Tetragonal SrGa6 from first principles

The starting structure is a guess, made by putting other elements into another crystal's structure, and relaxing or resizing it with learned potentials.

Structure relaxed by r2SCAN in the program VASP. Relaxed separately: the machine-learned potential MACE-MPA-0.

Computing times, on virtual CPUs of a shared Intel Xeon server
Method | k-points | One run
r2SCAN (VASP) | 8×8×5 | not given
r2SCAN (GPAW) | 8×8×5 | 2.4 min on 2 CPUs
rSCAN (VASP) | 8×8×5 | not given
r2SCAN-L (VASP) | 8×8×5 | not given
HSE06 (VASP) | 8×8×4 | not given
MACE-MPA-0 | n/a | under 1 s on 1 CPU
One run is the wall time to compute the 7-atom cell from scratch, at fixed geometry with those k-points, plus any analysis of its bands, orbitals and charges, which differs between methods. HSE06 (VASP) takes its exact exchange from every second k-point along each axis.

The density of states is a broadened average over interpolated bands, and can be 20% or more from the value at the Fermi level itself.

The crystal is tetragonal, P4/mmm (No. 123), with a = 4.335 Å, c = 7.758 Å. Its sites are Ga 2h (1/2, 1/2, 0.164), 4i (0, 1/2, 0.343); Sr 1a (0, 0, 0).

Property | Method and value
Formation energy (eV/atom) | r2SCAN gives −0.301, MACE-MPA-0 gives −0.287
Volume per atom (Å³) | r2SCAN gives 20.82, MACE-MPA-0 gives 21.48
Density of states within 0.4 eV of E_F (states/eV per atom) | r2SCAN gives 0.27

It has no band gap in r2SCAN. It has none in HSE06 either.

At 0 K, MACE-MPA-0 finds it unstable, with imaginary vibration at the zone centre (down to 33i cm⁻¹).